Computed properties of Hf2RuGe (P21/m)

Hf2RuGe was built from Hf2CoGe (P21/m; itself a constructed crystal) by replacing Co by Ru.

r2SCAN: meta-GGA DFT (our DFT code), gave the structure
HSE06: hybrid DFT (our DFT code), relaxed for itself
PBEsol: plane-wave DFT (our DFT code), relaxed for itself
SevenNet-0: machine-learned potential, relaxed for itself

Computing times, on virtual CPUs of a shared AMD EPYC server
Method | k-points | One run
r2SCAN (our DFT code) | 8×10×6 | 93 s on 2 CPUs
r2SCAN (GPAW) | 8×10×6 | not given
PBEsol (our DFT code) | 8×10×6 | 1.7 min on 1 CPU
r2SCAN (our DFT code, second run) | 8×10×6 | 70 s on 2 CPUs
HSE06 (our DFT code) | 7×8×5 | 94 s on 8 CPUs
HISS (our DFT code) | 7×8×5 | 92 s on 8 CPUs
SevenNet-0 | n/a | under 1 s on 1 CPU
One run is the wall time to compute the 8-atom cell from scratch, at fixed geometry with those k-points, plus any analysis of its bands, orbitals and charges, which differs between methods.

A machine-learned potential finds that this structure, once disturbed, distorts and gains at least 16 meV per atom. HSE06 tends to make a metal's bands too wide and its moments too large, so a GGA is often nearer to measurement. The density of states is a broadened average over interpolated bands, and can be 20% or more from the value at the Fermi level itself.

Monoclinic, P21/m (No. 11), with a = 5.411 Å, b = 4.155 Å, c = 7.008 Å, β = 111.0°
Ru 2e (0.350, 1/4, 0.209)
Ge 2e (0.313, 1/4, 0.714)
Hf 2e (0.235, 3/4, 0.411), 2e (0.803, 1/4, 0.060)

At 0 K, PBEsol finds no imaginary vibration at the zone centre, though SevenNet-0 finds it unstable, with imaginary vibration in a supercell of 32 atoms (down to 50i cm⁻¹).

Property | r2SCAN | HSE06 | PBEsol | SevenNet-0
Formation energy (eV/atom) | −0.662 | −0.736 | −0.624 | −0.704
Volume per atom (Å³) | 18.39 | 18.41 | 17.97 | 18.38
Bulk modulus (GPa) | n/a | n/a | n/a | 123
Density of states at E_F (states/eV per atom) | 0.33 | 0.16 | 0.44 | n/a
Highest phonon at Γ (cm⁻¹) | n/a | n/a | 220 | 213

It has no band gap in r2SCAN, and the states at the Fermi level are mainly Hf d and Ru d. It has none in HSE06 or HISS either.